Relaxed structures: Zr2GaSb3

Shear strain was applied to Zr2GaSb3 between [100] and [001]. The strain is the decrease of the right angle between them, in hundredths of a radian. Indices refer to the conventional cell of the ordered crystal (P-4m2). Only the atoms relaxed in the strained cells.

Zr2GaSb3 (P-4m2), relaxed in r2SCAN-L (VASP):
{"group": "P-4m2", "cell": {"a": 3.942, "c": 8.763}, "sites": [["Ga", "1a", 0, 0, 0], ["Sb", "1b", 0.5, 0.5, 0], ["Sb", "2g", 0, 0.5, 0.6173], ["Zr", "2g", 0, 0.5, 0.2613]]}

Zr2GaSb3 (P-4m2), relaxed in HSE06 (our DFT code):
{"group": "P-4m2", "cell": {"a": 3.908, "c": 8.738}, "sites": [["Ga", "1a", 0, 0, 0], ["Sb", "1b", 0.5, 0.5, 0], ["Sb", "2g", 0, 0.5, 0.6137], ["Zr", "2g", 0, 0.5, 0.2605]]}

Zr2GaSb3 (P-4m2), relaxed in HISS+SOC (our DFT code):
{"group": "P-4m2", "cell": {"a": 3.895, "c": 8.735}, "sites": [["Ga", "1a", 0, 0, 0], ["Sb", "1b", 0.5, 0.5, 0], ["Sb", "2g", 0, 0.5, 0.6133], ["Zr", "2g", 0, 0.5, 0.2605]]}

Zr2GaSb3 (P-4m2), relaxed in BLYP (SIESTA):
{"group": "P-4m2", "cell": {"a": 4.065, "c": 8.928}, "sites": [["Ga", "1a", 0, 0, 0], ["Sb", "1b", 0.5, 0.5, 0], ["Sb", "2g", 0, 0.5, 0.6207], ["Zr", "2g", 0, 0.5, 0.2618]]}

Zr2GaSb3 (P-4m2), +1.2% shear strain between [100] and [001], relaxed in r2SCAN (our DFT code):
{"group": "Pm", "cell": {"a": 3.933, "b": 3.933, "c": 8.769, "beta": 90.69}, "sites": [["Ga", "1a", 0.0002, 0, 0], ["Sb", "1a", 0.4965, 0, 0.6162], ["Sb", "1b", 0.003, 0.5, 0.3838], ["Sb", "1b", 0.5008, 0.5, 0], ["Zr", "1a", 0.5006, 0, 0.2609], ["Zr", "1b", 0.999, 0.5, 0.7391]]}

Zr2GaSb3 (P-4m2), +1.2% shear strain between [100] and [001], relaxed in PBEsol (our DFT code):
{"group": "Pm", "cell": {"a": 3.894, "b": 3.893, "c": 8.663, "beta": 90.69}, "sites": [["Ga", "1a", 0.0001, 0, 0], ["Sb", "1a", 0.4969, 0, 0.6149], ["Sb", "1b", 0.0025, 0.5, 0.3851], ["Sb", "1b", 0.501, 0.5, 0], ["Zr", "1a", 0.5004, 0, 0.2602], ["Zr", "1b", 0.999, 0.5, 0.7398]]}

Zr2GaSb3 (P-4m2), +1.2% shear strain between [100] and [001], relaxed in r2SCAN-L (VASP):
{"group": "Pm", "cell": {"a": 3.942, "b": 3.942, "c": 8.762, "beta": 90.69}, "sites": [["Ga", "1a", 0, 0, 0.9999], ["Sb", "1a", 0.4966, 0, 0.6173], ["Sb", "1b", 0.0031, 0.5, 0.3827], ["Sb", "1b", 0.5007, 0.5, 0], ["Zr", "1a", 0.5007, 0, 0.2613], ["Zr", "1b", 0.999, 0.5, 0.7387]]}

Zr2GaSb3 (P-4m2), +1.2% shear strain between [100] and [001], relaxed in HSE06 (our DFT code):
{"group": "Pm", "cell": {"a": 3.909, "b": 3.909, "c": 8.738, "beta": 90.69}, "sites": [["Ga", "1a", 0.0002, 0, 0.9999], ["Sb", "1a", 0.4975, 0, 0.6137], ["Sb", "1b", 0.002, 0.5, 0.3863], ["Sb", "1b", 0.5008, 0.5, 0.0001], ["Zr", "1a", 0.5, 0, 0.2605], ["Zr", "1b", 0.9996, 0.5, 0.7395]]}

Zr2GaSb3 (P-4m2), +1.2% shear strain between [100] and [001], relaxed in HISS+SOC (our DFT code):
{"group": "Pm", "cell": {"a": 3.896, "b": 3.896, "c": 8.735, "beta": 90.69}, "sites": [["Ga", "1a", 0.0002, 0, 0.9999], ["Sb", "1a", 0.4973, 0, 0.6134], ["Sb", "1b", 0.0021, 0.5, 0.3866], ["Sb", "1b", 0.5008, 0.5, 0.0001], ["Zr", "1a", 0.5, 0, 0.2606], ["Zr", "1b", 0.9995, 0.5, 0.7394]]}

Zr2GaSb3 (P-4m2), +2.4% shear strain between [100] and [001], relaxed in r2SCAN (our DFT code):
{"group": "Pm", "cell": {"a": 3.933, "b": 3.933, "c": 8.77, "beta": 91.38}, "sites": [["Ga", "1a", 0.0004, 0, 0.9999], ["Sb", "1a", 0.493, 0, 0.6163], ["Sb", "1b", 0.006, 0.5, 0.3837], ["Sb", "1b", 0.5015, 0.5, 0.0001], ["Zr", "1a", 0.5012, 0, 0.261], ["Zr", "1b", 0.9979, 0.5, 0.739]]}

Zr2GaSb3 (P-4m2), +2.4% shear strain between [100] and [001], relaxed in PBEsol (our DFT code):
{"group": "Pm", "cell": {"a": 3.894, "b": 3.893, "c": 8.663, "beta": 91.38}, "sites": [["Ga", "1a", 0.0002, 0, 0.9998], ["Sb", "1a", 0.4937, 0, 0.6152], ["Sb", "1b", 0.0052, 0.5, 0.3849], ["Sb", "1b", 0.5019, 0.5, 0.0001], ["Zr", "1a", 0.5009, 0, 0.2603], ["Zr", "1b", 0.998, 0.5, 0.7397]]}

Zr2GaSb3 (P-4m2), +2.4% shear strain between [100] and [001], relaxed in r2SCAN-L (VASP):
{"group": "Pm", "cell": {"a": 3.943, "b": 3.942, "c": 8.763, "beta": 91.38}, "sites": [["Ga", "1a", 0, 0, 0.9998], ["Sb", "1a", 0.4932, 0, 0.6174], ["Sb", "1b", 0.006, 0.5, 0.3827], ["Sb", "1b", 0.5014, 0.5, 0.0001], ["Zr", "1a", 0.5013, 0, 0.2614], ["Zr", "1b", 0.998, 0.5, 0.7387]]}

Zr2GaSb3 (P-4m2), +2.4% shear strain between [100] and [001], relaxed in HSE06 (our DFT code):
{"group": "Pm", "cell": {"a": 3.909, "b": 3.909, "c": 8.738, "beta": 91.38}, "sites": [["Ga", "1a", 0.0003, 0, 0.9996], ["Sb", "1a", 0.4949, 0, 0.6139], ["Sb", "1b", 0.0039, 0.5, 0.3863], ["Sb", "1b", 0.5017, 0.5, 0.0002], ["Zr", "1a", 0.5, 0, 0.2606], ["Zr", "1b", 0.9991, 0.5, 0.7395]]}

Zr2GaSb3 (P-4m2), +2.4% shear strain between [100] and [001], relaxed in HISS+SOC (our DFT code):
{"group": "Pm", "cell": {"a": 3.896, "b": 3.896, "c": 8.735, "beta": 91.38}, "sites": [["Ga", "1a", 0.0004, 0, 0.9996], ["Sb", "1a", 0.4944, 0, 0.6136], ["Sb", "1b", 0.0045, 0.5, 0.3865], ["Sb", "1b", 0.5017, 0.5, 0.0002], ["Zr", "1a", 0.5002, 0, 0.2607], ["Zr", "1b", 0.999, 0.5, 0.7394]]}

Zr2GaSb3 (P-4m2), +3.6% shear strain between [100] and [001], relaxed in r2SCAN (our DFT code):
{"group": "Pm", "cell": {"a": 3.934, "b": 3.933, "c": 8.77, "beta": 92.06}, "sites": [["Ga", "1a", 0.0005, 0, 0.9997], ["Sb", "1a", 0.4894, 0, 0.6165], ["Sb", "1b", 0.009, 0.5, 0.3836], ["Sb", "1b", 0.5023, 0.5, 0.0002], ["Zr", "1a", 0.5019, 0, 0.2611], ["Zr", "1b", 0.9969, 0.5, 0.7389]]}

Zr2GaSb3 (P-4m2), +3.6% shear strain between [100] and [001], relaxed in PBEsol (our DFT code):
{"group": "Pm", "cell": {"a": 3.894, "b": 3.893, "c": 8.664, "beta": 92.06}, "sites": [["Ga", "1a", 0.0003, 0, 0.9996], ["Sb", "1a", 0.4904, 0, 0.6155], ["Sb", "1b", 0.0079, 0.5, 0.3846], ["Sb", "1b", 0.5028, 0.5, 0.0003], ["Zr", "1a", 0.5015, 0, 0.2605], ["Zr", "1b", 0.997, 0.5, 0.7396]]}

Zr2GaSb3 (P-4m2), +3.6% shear strain between [100] and [001], relaxed in r2SCAN-L (VASP):
{"group": "Pm", "cell": {"a": 3.943, "b": 3.942, "c": 8.764, "beta": 92.06}, "sites": [["Ga", "1a", 0.0003, 0, 0.9995], ["Sb", "1a", 0.4899, 0, 0.6175], ["Sb", "1b", 0.0088, 0.5, 0.3827], ["Sb", "1b", 0.5022, 0.5, 0.0003], ["Zr", "1a", 0.5019, 0, 0.2615], ["Zr", "1b", 0.997, 0.5, 0.7386]]}

Zr2GaSb3 (P-4m2), +3.6% shear strain between [100] and [001], relaxed in HSE06 (our DFT code):
{"group": "Pm", "cell": {"a": 3.909, "b": 3.909, "c": 8.739, "beta": 92.06}, "sites": [["Ga", "1a", 0.0005, 0, 0.9991], ["Sb", "1a", 0.4923, 0, 0.6141], ["Sb", "1b", 0.0059, 0.5, 0.3862], ["Sb", "1b", 0.5026, 0.5, 0.0005], ["Zr", "1a", 0.5, 0, 0.2607], ["Zr", "1b", 0.9986, 0.5, 0.7394]]}

Zr2GaSb3 (P-4m2), +3.6% shear strain between [100] and [001], relaxed in HISS+SOC (our DFT code):
{"group": "Pm", "cell": {"a": 3.896, "b": 3.896, "c": 8.736, "beta": 92.06}, "sites": [["Ga", "1a", 0.0005, 0, 0.9993], ["Sb", "1a", 0.4901, 0, 0.614], ["Sb", "1b", 0.0083, 0.5, 0.3862], ["Sb", "1b", 0.5024, 0.5, 0.0004], ["Zr", "1a", 0.5012, 0, 0.2609], ["Zr", "1b", 0.9976, 0.5, 0.7392]]}

Zr2GaSb3 (P-4m2), +3.6% shear strain between [100] and [001], relaxed in BLYP (SIESTA):
{"group": "Pm", "cell": {"a": 4.066, "b": 4.065, "c": 8.929, "beta": 92.06}, "sites": [["Ga", "1a", 0.0006, 0, 0.9994], ["Sb", "1a", 0.491, 0, 0.621], ["Sb", "1b", 0.008, 0.5, 0.3791], ["Sb", "1b", 0.5017, 0.5, 0.0004], ["Zr", "1a", 0.5012, 0, 0.262], ["Zr", "1b", 0.9975, 0.5, 0.7381]]}
